Relaxed structures from a DFT study of interstitial H in amorphous Ga-Zn oxide (Ga:Zn = 1:5)

They can include metastable forms and reference structures, such as a clean host or a free molecule. Learned potentials proposed many of the starting structures, and made any amorphous part.

A periodic cell (Ga12HO78Zn60, charge +1), relaxed in r2SCAN:
151
Lattice="12.428 0 0 0 12.428 0 0 0 12.428" pbc="T T T"
Zn 2.934 1.625 0.125
Zn 4.784 9.355 0.108
O 5.846 7.686 0.205
O 3.184 3.58 0.38
O 0.171 8.121 0.397
O 9.784 3.482 0.621
Zn 5.867 5.672 0.597
O 0.629 11.593 0.602
O 6.243 3.616 0.716
Zn 2.658 11.441 0.704
Zn 6.582 12.167 0.707
Zn 7.55 7.859 1.087
O 8.682 11.742 1.127
Zn 8.027 2.793 1.223
O 0.009 4.882 1.289
Zn 9.47 5.397 1.26
Zn 0.255 9.824 1.323
Zn 1.876 4.575 1.389
Ga 9.245 10.048 1.401
O 7.721 5.996 1.633
O 2.3 6.857 1.64
O 3.808 10.076 1.641
O 2.56 0.7 1.827
Zn 0.29 6.79 1.868
Zn 4.669 3.546 1.952
Zn 11.203 3.531 1.986
Zn 0.633 0.506 2.075
O 10.915 10.072 2.098
O 5.129 5.382 2.499
Zn 2.776 8.64 2.471
O 8.17 9.103 2.543
O 6.306 12.308 2.603
O 12.198 2.139 2.802
Zn 8.297 0.114 2.921
Zn 4.985 10.914 2.932
O 8.084 2.12 3.025
Zn 3.431 6.041 3.104
O 1.176 9.545 3.125
O 10.049 4.633 3.216
O 2.422 4.348 3.261
Zn 6.867 5.571 3.397
O 11.806 7.009 3.465
Zn 3.351 1.021 3.579
O 4.693 2.521 3.621
Ga 11.174 10.886 3.705
O 0.173 12.081 3.837
Zn 6.34 1.569 3.867
Zn 0.939 3.24 3.995
O 3.555 7.723 4.007
O 9.766 12.052 4.093
Zn 11.209 1.133 4.165
Zn 8.926 3.342 4.345
Ga 7.662 9.034 4.269
O 5.986 9.85 4.332
Zn 1.909 11.024 4.309
Ga 11.058 5.661 4.417
O 7.004 7.282 4.441
O 3.822 11.739 4.366
Zn 0.199 8.386 4.513
Zn 3.492 3.561 4.804
Zn 5.252 8.058 4.821
O 2.169 1.974 4.884
O 7.552 4.569 4.998
O 11.34 9.741 5.096
O 12.278 4.396 5.17
O 7.011 0.493 5.334
O 10.085 2.05 5.396
Zn 5.683 11.515 5.393
Zn 8.301 6.479 5.72
Zn 2.699 8.145 5.73
O 10.189 6.499 5.801
Zn 8.867 0.477 5.876
O 8.48 9.196 5.928
O 1.992 9.943 5.903
O 1.002 7.308 5.984
O 2.938 4.529 6.34
Zn 1.189 5.353 6.357
Ga 10.154 9.828 6.434
Zn 11.387 3.12 6.49
O 4.404 7.895 6.593
Zn 1.974 1.504 6.707
Zn 7 4.296 6.871
O 5.866 10.796 7.199
O 9.335 11.371 7.215
O 7.195 6.349 7.293
O 10.04 4.108 7.421
Zn 5.142 6.411 7.489
Zn 7.653 10.257 7.531
Ga 1.928 10.711 7.514
O 1.136 12.332 7.467
Zn 10.61 5.898 7.64
O 0.501 2.624 7.662
Zn 0.337 7.773 7.743
O 7.587 2.664 7.752
Zn 3.652 3.669 7.92
O 11.147 9.127 7.866
Zn 4.894 9.251 7.919
O 3.614 1.505 7.987
O 5.333 4.594 8.008
O 0.153 5.821 8.083
Zn 4.699 12.195 8.129
Zn 12.173 0.947 8.384
O 10.278 1.428 8.467
Ga 9.246 2.94 8.529
O 3.534 10.618 8.457
O 1.22 9.406 8.813
Zn 6.39 1.838 8.898
Ga 7.462 7.187 8.934
O 9.451 6.663 9.015
O 5.555 7.774 9.036
Zn 9.805 12.11 9.013
Zn 0.57 4.109 9.077
O 7.988 9.06 9.152
Zn 9.868 8.469 9.315
Ga 12.021 10.077 9.361
O 6.043 0.086 9.499
Zn 2.598 1.681 9.603
O 2.545 3.743 9.571
O 11.755 11.841 9.651
Zn 5.961 4.718 9.927
Zn 2.793 9.816 10.148
H 7.591 12.052 10.051
O 5.545 2.892 10.239
O 9.047 3.511 10.287
O 7.257 6.04 10.398
O 8.474 11.684 10.355
O 11.861 3.813 10.617
Zn 9.13 5.477 10.593
O 11.04 9.226 10.595
Zn 5.016 7.325 10.826
Zn 7.745 9.86 11.008
Zn 4.941 11.955 10.971
O 1.656 1.308 11.125
Ga 3.023 4.591 11.167
Ga 10.457 2.906 11.346
O 4.632 5.463 11.261
O 3.408 8.412 11.295
O 3.241 11.218 11.334
Zn 0.081 0.223 11.428
O 1.596 5.722 11.424
O 10.812 1.155 11.708
Zn 12.159 5.293 11.79
Ga 5.969 2.293 11.877
O 6.192 10.629 11.927
Zn 9.147 0.325 11.965
O 10.331 6.141 12.047
Zn 10.775 8.037 12.06
Zn 2.008 7.452 12.165
O 7.533 1.373 12.303
O 4.802 0.963 12.364
O 8.909 8.915 12.381

A periodic cell (Ga12HO78Zn60, charge +1), relaxed in HSE06:
151
Lattice="12.428 0 0 0 12.428 0 0 0 12.428" pbc="T T T"
Zn 2.932 1.636 0.128
Zn 4.775 9.365 0.101
O 5.848 7.697 0.197
O 3.179 3.588 0.377
O 0.168 8.128 0.404
O 9.787 3.481 0.619
Zn 5.873 5.682 0.598
O 0.629 11.588 0.604
O 6.244 3.617 0.724
Zn 2.658 11.441 0.705
Zn 6.59 12.172 0.714
Zn 7.55 7.866 1.08
O 8.691 11.743 1.131
Zn 8.029 2.792 1.221
O 0.01 4.888 1.295
Zn 9.475 5.397 1.258
Zn 0.241 9.828 1.338
Zn 1.886 4.61 1.385
Ga 9.241 10.05 1.409
O 7.728 6.005 1.629
O 2.296 6.855 1.641
O 3.806 10.069 1.644
O 2.561 0.7 1.824
Zn 0.284 6.796 1.871
Zn 11.208 3.534 1.983
Zn 4.671 3.554 1.959
Zn 0.64 0.503 2.08
O 10.904 10.075 2.111
O 5.132 5.388 2.494
Zn 2.775 8.638 2.48
O 8.169 9.106 2.545
O 6.308 12.299 2.606
O 12.197 2.139 2.8
Zn 8.299 0.118 2.919
Zn 4.978 10.912 2.939
O 8.085 2.12 3.023
Zn 3.438 6.048 3.1
O 1.173 9.536 3.131
O 10.053 4.631 3.213
O 2.43 4.353 3.257
Zn 6.869 5.583 3.391
O 11.803 7.004 3.471
Zn 3.353 1.023 3.579
O 4.696 2.519 3.621
Ga 11.174 10.888 3.71
O 0.171 12.076 3.833
Zn 6.342 1.564 3.861
Zn 0.945 3.244 3.985
O 3.563 7.723 4.007
Zn 11.202 1.13 4.149
O 9.77 12.053 4.09
Zn 8.926 3.343 4.342
Ga 7.663 9.029 4.266
O 5.996 9.85 4.33
Zn 1.905 11.015 4.317
Ga 11.056 5.657 4.414
O 7.004 7.285 4.443
O 3.82 11.74 4.363
Zn 0.184 8.381 4.521
Zn 3.481 3.552 4.801
Zn 5.254 8.07 4.826
O 2.164 1.972 4.882
O 7.546 4.568 4.998
O 11.338 9.75 5.1
O 12.279 4.397 5.163
O 7.016 0.496 5.333
O 10.093 2.051 5.39
Zn 5.7 11.511 5.39
Zn 8.29 6.463 5.718
Zn 2.705 8.147 5.726
O 10.179 6.481 5.794
Zn 8.873 0.478 5.87
O 8.486 9.204 5.916
O 2 9.943 5.912
O 1.01 7.314 5.988
O 2.931 4.522 6.338
Zn 1.185 5.357 6.351
Ga 10.152 9.831 6.432
Zn 11.39 3.123 6.487
O 4.407 7.892 6.592
Zn 1.97 1.503 6.709
Zn 6.996 4.291 6.875
O 5.864 10.793 7.198
O 9.333 11.363 7.213
O 7.197 6.346 7.301
O 10.055 4.098 7.436
Zn 5.155 6.42 7.502
Zn 7.652 10.25 7.525
Ga 1.925 10.709 7.517
O 1.129 12.321 7.455
Zn 10.605 5.891 7.635
O 0.5 2.615 7.669
Zn 0.355 7.772 7.749
O 7.59 2.67 7.768
Zn 3.647 3.678 7.919
O 11.145 9.128 7.857
Zn 4.888 9.25 7.913
O 3.608 1.506 7.984
O 5.329 4.595 8.006
O 0.151 5.825 8.082
Zn 4.693 12.186 8.137
Zn 12.163 0.932 8.367
O 10.271 1.417 8.452
Ga 9.252 2.931 8.528
O 3.526 10.612 8.457
O 1.213 9.411 8.813
Zn 6.388 1.846 8.912
Ga 7.463 7.182 8.94
O 9.447 6.66 9.01
O 5.558 7.776 9.04
Zn 9.803 12.105 9.009
Zn 0.561 4.11 9.078
O 7.986 9.055 9.153
Zn 9.863 8.466 9.29
Ga 12.012 10.068 9.353
O 6.036 0.09 9.495
Zn 2.591 1.706 9.6
O 2.546 3.753 9.576
O 11.75 11.826 9.647
Zn 5.951 4.723 9.925
H 7.585 12.056 10.048
Zn 2.793 9.82 10.151
O 5.559 2.897 10.255
O 9.066 3.506 10.281
O 8.465 11.693 10.349
O 7.26 6.035 10.395
O 11.869 3.804 10.629
Zn 9.131 5.474 10.583
O 11.046 9.197 10.574
Zn 5.004 7.325 10.827
Zn 7.75 9.867 11.011
Zn 4.956 11.961 10.989
O 1.667 1.287 11.122
Ga 3.023 4.595 11.17
Ga 10.461 2.904 11.348
O 4.628 5.464 11.258
O 3.397 8.408 11.292
O 3.264 11.201 11.346
Zn 0.079 0.222 11.43
O 1.597 5.717 11.433
O 10.806 1.154 11.7
Zn 12.158 5.283 11.798
Ga 5.97 2.298 11.89
O 6.2 10.634 11.936
Zn 9.141 0.324 11.964
O 10.331 6.142 12.044
Zn 10.777 8.037 12.057
Zn 1.997 7.45 12.165
O 7.532 1.376 12.308
O 4.803 0.973 12.367
O 8.917 8.928 12.386

A periodic cell (Ga12O78Zn60), relaxed in r2SCAN:
150
Lattice="12.428 0 0 0 12.428 0 0 0 12.428" pbc="T T T"
Zn 4.726 9.419 0.049
Zn 2.985 1.646 0.135
O 5.79 7.716 0.216
O 3.193 3.601 0.394
O 0.16 8.127 0.456
Zn 5.872 5.694 0.595
O 0.643 11.602 0.622
O 9.771 3.529 0.651
O 6.266 3.624 0.713
Zn 2.656 11.464 0.717
Zn 6.657 12.178 0.708
Zn 7.516 7.915 1.045
Zn 8.046 2.775 1.232
O 8.703 11.779 1.202
O 0.003 4.908 1.323
Zn 9.436 5.43 1.265
Zn 0.25 9.843 1.35
Zn 1.88 4.622 1.377
Ga 9.239 10.067 1.405
O 7.698 6.05 1.637
O 2.301 6.876 1.654
O 3.798 10.085 1.658
O 2.556 0.73 1.828
Zn 4.687 3.555 1.933
Zn 0.292 6.806 1.919
Zn 11.186 3.566 2.009
Zn 0.622 0.541 2.072
O 10.907 10.091 2.121
O 5.13 5.39 2.497
Zn 2.776 8.656 2.489
O 8.153 9.122 2.543
O 6.295 12.347 2.601
O 12.181 2.167 2.815
Zn 4.982 10.948 2.913
Zn 8.288 0.136 2.969
O 8.077 2.148 3.049
Zn 3.441 6.058 3.105
O 1.172 9.559 3.142
O 10.033 4.671 3.241
O 2.401 4.387 3.264
Zn 6.86 5.61 3.404
O 11.809 7.039 3.514
Zn 3.337 1.055 3.581
O 4.678 2.556 3.621
Ga 11.165 10.918 3.718
O 0.17 12.109 3.835
Zn 6.321 1.599 3.862
Zn 0.919 3.286 3.988
O 3.546 7.728 4.026
O 9.77 12.09 4.131
Zn 11.2 1.161 4.181
Ga 7.649 9.062 4.267
O 5.97 9.877 4.317
Zn 1.908 11.05 4.302
Zn 8.912 3.378 4.359
Ga 11.042 5.691 4.447
O 3.813 11.774 4.36
O 6.984 7.31 4.459
Zn 0.191 8.432 4.554
Zn 3.468 3.598 4.801
Zn 5.236 8.103 4.842
O 2.147 2.014 4.87
O 7.533 4.597 5.016
O 11.321 9.782 5.117
O 12.266 4.424 5.191
O 6.998 0.525 5.33
O 10.076 2.092 5.41
Zn 5.67 11.542 5.38
Zn 8.277 6.513 5.739
Zn 2.682 8.136 5.747
O 10.164 6.516 5.83
Zn 8.851 0.526 5.903
O 8.457 9.237 5.924
O 1.993 9.944 5.877
O 0.972 7.339 6.028
O 2.917 4.56 6.344
Zn 1.169 5.387 6.385
Ga 10.118 9.89 6.447
Zn 11.381 3.144 6.508
O 4.389 7.91 6.608
Zn 1.919 1.522 6.683
Zn 6.993 4.307 6.894
O 5.818 10.802 7.169
O 9.286 11.432 7.21
O 7.183 6.359 7.315
O 1.063 12.322 7.356
O 10.065 4.133 7.475
Zn 5.133 6.431 7.508
Ga 1.877 10.715 7.485
Zn 7.613 10.321 7.553
O 0.476 2.625 7.688
Zn 10.589 5.94 7.677
O 7.612 2.681 7.772
Zn 0.304 7.807 7.795
O 3.531 1.544 7.943
Zn 3.642 3.674 7.909
O 11.105 9.202 7.877
Zn 4.866 9.279 7.933
O 5.316 4.608 8.007
O 0.139 5.843 8.111
Zn 4.61 12.23 8.08
Zn 12.155 0.918 8.379
O 3.479 10.647 8.441
O 10.266 1.418 8.477
Ga 9.265 2.953 8.563
O 1.199 9.425 8.786
Zn 6.478 1.758 8.912
Ga 7.454 7.222 8.946
O 9.436 6.718 9.037
O 5.535 7.796 9.044
Zn 0.548 4.122 9.091
O 7.963 9.089 9.123
Zn 9.699 12.146 9.057
O 5.929 0.071 9.422
Zn 9.833 8.554 9.355
Ga 12.005 10.115 9.386
Zn 2.586 1.714 9.595
O 2.54 3.768 9.578
O 11.876 11.877 9.7
Zn 5.976 4.718 9.921
Zn 2.768 9.827 10.13
O 5.632 2.884 10.219
O 9.072 3.533 10.315
O 7.25 6.06 10.404
O 11.225 9.01 10.547
Zn 9.13 5.511 10.597
O 8.944 11.446 10.558
O 11.876 3.827 10.651
Zn 5.001 7.336 10.835
Zn 7.768 10.024 10.961
Zn 4.99 11.975 10.973
O 1.729 1.268 11.14
Ga 3.027 4.606 11.176
O 4.642 5.461 11.253
O 3.358 8.386 11.251
Zn 0.1 0.25 11.447
Ga 10.468 2.927 11.394
O 3.35 11.111 11.406
O 1.597 5.715 11.486
Zn 12.145 5.318 11.819
O 10.885 1.222 11.853
Ga 6.033 2.293 11.865
Zn 9.234 0.265 11.958
O 6.215 10.648 11.958
O 10.324 6.15 12.064
Zn 10.759 8.056 12.117
Zn 1.973 7.478 12.181
O 7.598 1.376 12.296
O 4.838 0.988 12.359
O 8.931 8.916 12.4

A periodic cell (Ga12HO78Zn60, charge -1), relaxed in r2SCAN:
151
Lattice="12.428 0 0 0 12.428 0 0 0 12.428" pbc="T T T"
Zn 2.893 1.671 0.049
O 8.947 8.873 0.059
Zn 4.777 9.369 0.132
O 5.834 7.694 0.212
O 3.169 3.612 0.378
O 0.148 8.103 0.435
O 9.764 3.466 0.616
Zn 5.882 5.662 0.604
O 0.605 11.558 0.589
O 6.224 3.6 0.7
Zn 2.671 11.464 0.689
Zn 6.512 12.177 0.7
Zn 7.519 7.856 1.143
O 8.632 11.759 1.094
Zn 8.02 2.728 1.186
O 0.002 4.902 1.336
Zn 9.425 5.377 1.282
Zn 0.196 9.822 1.33
Zn 1.887 4.647 1.391
Ga 9.198 10.086 1.453
O 3.802 10.094 1.633
O 2.504 0.778 1.723
O 7.694 6.004 1.682
O 2.292 6.879 1.662
Zn 0.285 6.814 1.936
Zn 0.61 0.511 2.025
Zn 4.666 3.55 1.962
Zn 11.176 3.546 1.978
O 10.855 9.995 2.154
O 5.127 5.384 2.499
Zn 2.76 8.697 2.495
O 7.97 9.229 2.51
O 6.221 12.335 2.579
O 12.194 2.157 2.756
Zn 8.198 0.088 2.97
O 8.046 2.107 2.986
Zn 3.456 6.087 3.111
O 1.073 9.449 3.107
Zn 4.907 10.983 3.088
O 10 4.608 3.216
O 2.418 4.401 3.267
Zn 3.252 1.056 3.523
Zn 6.849 5.581 3.483
O 11.701 7.003 3.479
O 4.652 2.51 3.622
Ga 11.136 10.855 3.735
O 0.107 12.083 3.759
Zn 6.302 1.568 3.892
Zn 0.907 3.29 3.946
O 3.558 7.769 4.015
O 9.761 12.057 4.025
Zn 11.177 1.14 4.081
O 3.462 11.712 4.1
Zn 8.857 3.307 4.337
Ga 7.591 9.108 4.263
Zn 1.737 10.972 4.263
Ga 10.985 5.636 4.432
O 6.936 7.329 4.459
O 5.953 9.974 4.483
Zn 0.097 8.367 4.552
Zn 3.467 3.582 4.805
O 2.113 2.036 4.855
Zn 5.22 8.151 4.895
O 7.412 4.427 4.958
O 7.234 0.452 5.183
O 12.25 4.4 5.158
O 11.386 9.815 5.189
O 10.119 2.072 5.357
Zn 2.661 8.129 5.74
O 8.686 8.98 5.708
Zn 6.073 11.487 5.821
Zn 9.021 0.441 5.883
O 10.168 6.432 5.851
Zn 8.338 6.945 5.876
O 1.906 9.897 5.873
O 0.962 7.283 5.974
H 4.67 12.426 6.202
O 2.925 4.579 6.33
Zn 1.154 5.343 6.358
Zn 11.373 3.123 6.484
Ga 10.087 9.866 6.476
O 4.356 7.903 6.633
Zn 1.932 1.544 6.667
Zn 7.051 4.353 6.85
O 9.512 11.469 7.175
O 7.22 6.385 7.338
O 6.415 10.369 7.336
O 1.158 12.329 7.419
O 10.034 4.076 7.456
Zn 5.14 6.422 7.494
Ga 1.939 10.692 7.465
O 0.471 2.637 7.671
Zn 10.568 5.873 7.688
Zn 0.264 7.771 7.713
O 7.576 2.672 7.762
Zn 4.474 12.347 7.808
Zn 3.627 3.721 7.924
O 11.097 9.099 7.902
Zn 5.021 9.244 7.926
O 3.439 1.684 8.016
O 5.336 4.605 7.989
O 0.126 5.816 8.088
Zn 12.191 0.915 8.356
O 3.584 10.619 8.359
O 10.318 1.436 8.551
Ga 9.231 2.906 8.552
Zn 6.365 1.78 8.848
O 1.238 9.399 8.776
Zn 7.341 10.984 8.801
Ga 7.426 7.18 9.035
Zn 9.886 12.08 9.028
Zn 0.511 4.126 9.092
O 9.462 6.654 9.07
O 5.508 7.701 9.076
O 5.829 0.009 9.23
Zn 9.82 8.495 9.39
Ga 12.035 10.033 9.36
O 7.947 8.946 9.471
Zn 2.439 1.782 9.603
O 2.494 3.845 9.585
O 11.841 11.808 9.648
Zn 5.939 4.698 9.904
Zn 2.823 9.841 10.084
O 5.551 2.86 10.187
O 9.034 3.482 10.306
O 8.547 11.506 10.256
O 7.252 5.963 10.447
Zn 9.134 5.444 10.611
O 11.12 9.156 10.621
O 11.838 3.813 10.659
Zn 4.964 7.325 10.86
Zn 4.89 11.967 10.858
O 1.536 1.375 11.126
Ga 2.991 4.642 11.184
Zn 7.773 9.845 11.211
O 4.626 5.455 11.267
O 3.378 8.449 11.299
O 3.17 11.27 11.272
Zn 0.03 0.185 11.431
Ga 10.44 2.853 11.351
O 1.567 5.761 11.489
O 10.736 1.093 11.704
Zn 9.033 0.227 11.802
Ga 5.941 2.298 11.845
Zn 12.133 5.289 11.838
O 6.131 10.668 11.893
O 10.305 6.121 12.086
Zn 10.761 8.016 12.104
O 7.492 1.355 12.245
Zn 1.974 7.512 12.193
O 4.751 0.967 12.26

A periodic cell (Ga12HO78Zn60, charge -1), relaxed in HSE06:
151
Lattice="12.428 0 0 0 12.428 0 0 0 12.428" pbc="T T T"
Zn 2.889 1.679 0.05
O 8.952 8.88 0.069
Zn 4.773 9.377 0.124
O 5.836 7.702 0.21
O 3.16 3.619 0.371
O 0.145 8.111 0.437
O 9.767 3.467 0.614
Zn 5.887 5.669 0.609
O 0.605 11.556 0.588
O 6.223 3.598 0.708
Zn 2.671 11.463 0.692
Zn 6.521 12.179 0.703
Zn 7.518 7.86 1.143
O 8.638 11.752 1.096
Zn 8.022 2.727 1.185
O 0.002 4.907 1.338
Zn 9.429 5.38 1.282
Zn 0.185 9.827 1.342
Zn 1.891 4.669 1.386
Ga 9.198 10.084 1.462
O 3.802 10.087 1.634
O 2.501 0.779 1.717
O 7.699 6.01 1.682
O 2.287 6.879 1.662
Zn 0.278 6.821 1.933
Zn 0.613 0.509 2.026
Zn 11.179 3.549 1.975
Zn 4.668 3.555 1.969
O 10.849 10.002 2.163
O 5.128 5.387 2.497
Zn 2.76 8.696 2.502
O 7.979 9.225 2.517
O 6.225 12.328 2.58
O 12.192 2.159 2.754
Zn 8.202 0.094 2.964
O 8.048 2.105 2.984
Zn 3.458 6.092 3.104
O 1.074 9.446 3.11
Zn 4.905 10.981 3.091
O 10.006 4.609 3.214
O 2.424 4.402 3.259
Zn 3.247 1.055 3.52
Zn 6.851 5.586 3.484
O 11.705 6.997 3.484
O 4.653 2.503 3.621
Ga 11.138 10.859 3.738
O 0.106 12.08 3.755
Zn 6.304 1.56 3.889
Zn 0.911 3.294 3.94
O 3.563 7.768 4.014
O 9.766 12.059 4.019
Zn 11.173 1.138 4.067
O 3.457 11.712 4.09
Zn 8.857 3.308 4.334
Ga 7.592 9.099 4.262
Zn 1.735 10.968 4.273
Ga 10.984 5.634 4.43
O 6.937 7.33 4.463
O 5.963 9.969 4.479
Zn 0.09 8.365 4.556
Zn 3.456 3.571 4.798
O 2.106 2.035 4.854
Zn 5.221 8.158 4.895
O 7.404 4.418 4.956
O 7.236 0.455 5.191
O 12.251 4.404 5.152
O 11.38 9.816 5.184
O 10.129 2.073 5.351
Zn 2.668 8.136 5.735
O 8.69 8.985 5.702
O 10.156 6.414 5.844
Zn 6.088 11.479 5.822
Zn 9.027 0.443 5.874
Zn 8.335 6.958 5.887
O 1.907 9.899 5.884
O 0.971 7.292 5.979
H 4.662 12.411 6.201
O 2.918 4.575 6.322
Zn 1.151 5.352 6.351
Zn 11.377 3.127 6.48
Ga 10.088 9.869 6.47
O 4.36 7.9 6.629
Zn 1.93 1.544 6.67
Zn 7.047 4.35 6.849
O 9.525 11.469 7.164
O 7.221 6.386 7.348
O 6.408 10.371 7.346
O 1.16 12.322 7.42
O 10.055 4.066 7.475
Zn 5.154 6.431 7.505
Ga 1.935 10.689 7.471
O 0.471 2.628 7.679
Zn 10.563 5.869 7.682
Zn 0.285 7.773 7.722
O 7.581 2.679 7.777
Zn 4.464 12.34 7.816
Zn 3.621 3.732 7.917
O 11.093 9.099 7.894
Zn 5.017 9.24 7.921
O 3.443 1.69 8.007
O 5.333 4.606 7.987
O 0.125 5.822 8.087
Zn 12.181 0.902 8.344
O 3.574 10.609 8.363
O 10.312 1.428 8.545
Ga 9.237 2.9 8.553
O 1.228 9.402 8.779
Zn 7.317 10.992 8.817
Zn 6.359 1.795 8.858
Ga 7.422 7.179 9.044
Zn 9.886 12.073 9.018
Zn 0.501 4.13 9.091
O 9.454 6.651 9.062
O 5.507 7.7 9.082
O 5.823 0.018 9.229
Zn 9.812 8.49 9.365
Ga 12.023 10.024 9.354
O 7.942 8.942 9.478
Zn 2.436 1.809 9.593
O 2.493 3.857 9.584
O 11.836 11.793 9.644
Zn 5.928 4.704 9.903
Zn 2.82 9.842 10.09
O 5.564 2.865 10.205
O 9.05 3.479 10.303
O 8.549 11.508 10.253
O 7.251 5.96 10.446
Zn 9.133 5.444 10.602
O 11.115 9.132 10.6
O 11.844 3.804 10.668
Zn 4.953 7.323 10.865
Zn 4.9 11.972 10.873
O 1.55 1.357 11.114
Ga 2.988 4.644 11.184
Zn 7.788 9.847 11.215
O 4.619 5.455 11.266
O 3.371 8.445 11.3
O 3.188 11.256 11.283
Zn 0.032 0.185 11.427
Ga 10.443 2.853 11.353
O 1.566 5.757 11.491
O 10.735 1.096 11.7
Zn 9.034 0.226 11.805
Zn 12.131 5.281 11.843
Ga 5.943 2.3 11.857
O 6.14 10.67 11.895
O 10.305 6.122 12.084
Zn 10.761 8.016 12.099
O 7.492 1.355 12.25
Zn 1.964 7.506 12.191
O 4.753 0.976 12.261

A periodic cell (Ga12HO78Zn60, charge +1), relaxed in r2SCAN:
151
Lattice="12.428 0 0 0 12.428 0 0 0 12.428" pbc="T T T"
O 8.947 8.886 0.001
Zn 3.018 1.642 0.111
O 5.833 7.678 0.145
Zn 4.778 9.352 0.099
O 3.186 3.611 0.377
O 0.127 8.124 0.379
O 9.791 3.512 0.633
O 6.3 3.588 0.638
Zn 5.92 5.655 0.551
Zn 2.658 11.462 0.643
O 0.642 11.575 0.62
Zn 6.655 12.182 0.748
Zn 7.523 7.855 1.061
Zn 8.074 2.726 1.196
Zn 9.452 5.404 1.239
O 8.685 11.751 1.24
O 0.004 4.912 1.288
Zn 1.854 4.536 1.412
Zn 0.238 9.819 1.358
Ga 9.234 10.046 1.449
O 7.713 6.004 1.63
O 2.269 6.882 1.612
O 3.769 10.079 1.605
O 2.562 0.724 1.786
Zn 4.721 3.547 1.869
Zn 0.281 6.819 1.919
Zn 11.208 3.55 2.001
Zn 0.634 0.516 2.099
O 10.899 10.013 2.151
O 5.145 5.381 2.431
Zn 2.728 8.664 2.468
O 8.066 9.12 2.494
O 6.263 12.344 2.623
O 12.137 2.128 2.845
Zn 4.927 10.95 2.894
O 8.106 2.092 2.997
Zn 3.446 6.037 3.01
Zn 8.243 0.08 3.067
O 10.049 4.669 3.217
O 1.12 9.519 3.155
O 2.355 4.399 3.289
Zn 6.87 5.57 3.429
Zn 3.347 1.036 3.547
O 4.65 2.557 3.544
O 11.83 7.041 3.538
Ga 11.172 10.878 3.736
O 0.164 12.086 3.833
Zn 6.336 1.709 3.854
O 3.559 7.706 3.943
Zn 0.904 3.221 4.006
O 9.759 12.018 4.137
Zn 11.076 1.11 4.175
Ga 7.594 9.079 4.218
Zn 8.916 3.369 4.287
O 5.917 9.867 4.288
Zn 1.875 11.025 4.287
O 3.757 11.748 4.335
Ga 11.04 5.681 4.443
O 6.999 7.284 4.449
Zn 0.087 8.439 4.677
Zn 3.482 3.589 4.764
Zn 5.237 8.05 4.783
O 2.176 1.99 4.868
O 7.367 4.347 4.888
O 12.26 4.397 5.184
O 11.271 9.852 5.229
O 6.891 0.608 5.344
Zn 5.677 11.545 5.333
O 10.024 2.114 5.434
Zn 2.678 8.067 5.64
O 8.498 9.115 5.814
O 1.956 9.861 5.841
O 10.197 6.481 5.854
Zn 8.377 6.988 5.879
O 0.995 7.27 6.054
Zn 8.585 0.914 6.229
O 2.965 4.515 6.346
Zn 1.202 5.303 6.335
Ga 9.901 10.136 6.419
Zn 11.375 3.14 6.492
O 4.375 7.803 6.538
Zn 1.946 1.459 6.664
Zn 7.071 4.282 6.77
O 5.706 10.778 7.112
O 7.242 6.364 7.3
O 8.987 11.578 7.312
Zn 5.173 6.341 7.421
Ga 1.869 10.639 7.438
O 1.09 12.264 7.365
O 10.111 4.141 7.527
O 7.75 2.491 7.609
O 0.504 2.59 7.648
Zn 10.642 5.95 7.689
Zn 4.843 9.188 7.823
Zn 3.707 3.628 7.896
O 5.425 4.516 7.928
Zn 0.654 7.607 7.926
O 10.865 9.518 7.913
O 3.572 1.453 7.971
Zn 4.562 12.159 8.043
O 0.201 5.759 8.134
Zn 7.321 10.829 8.154
Zn 12.204 0.926 8.383
O 3.44 10.537 8.424
O 10.303 1.412 8.533
Ga 9.303 2.949 8.579
Zn 6.553 1.653 8.804
O 1.118 9.314 8.778
Ga 7.387 7.241 8.95
O 9.483 6.787 9.039
O 5.474 7.72 8.99
Zn 0.599 4.038 9.096
Zn 9.749 12.166 9.146
Zn 9.717 8.639 9.183
O 7.825 9.138 9.229
Ga 11.984 10.181 9.242
O 6.145 12.284 9.284
Zn 2.609 1.654 9.606
O 2.599 3.712 9.553
O 11.934 11.909 9.705
Zn 6.011 4.667 9.858
O 5.781 2.791 10.097
Zn 2.825 9.825 10.144
O 9.052 3.529 10.312
O 7.263 6.031 10.362
O 11.872 3.806 10.623
Zn 9.142 5.52 10.556
O 10.952 9.415 10.629
O 9.177 11.251 10.671
Zn 4.963 7.29 10.799
H 10.297 10.199 10.825
Zn 5.068 11.934 10.91
Zn 7.764 9.947 11.092
O 1.705 1.333 11.15
Ga 3.023 4.595 11.151
O 4.671 5.396 11.184
O 1.598 5.737 11.35
O 3.376 8.402 11.28
O 3.33 11.235 11.293
Ga 10.469 2.913 11.379
Zn 0.131 0.259 11.471
O 10.887 1.203 11.822
Ga 6.099 2.266 11.787
Zn 12.173 5.297 11.783
Zn 9.281 0.221 12.044
O 10.34 6.137 12.018
O 6.207 10.651 11.978
Zn 10.735 8.029 12.095
O 4.865 0.986 12.232
O 7.632 1.313 12.246
Zn 1.967 7.452 12.157
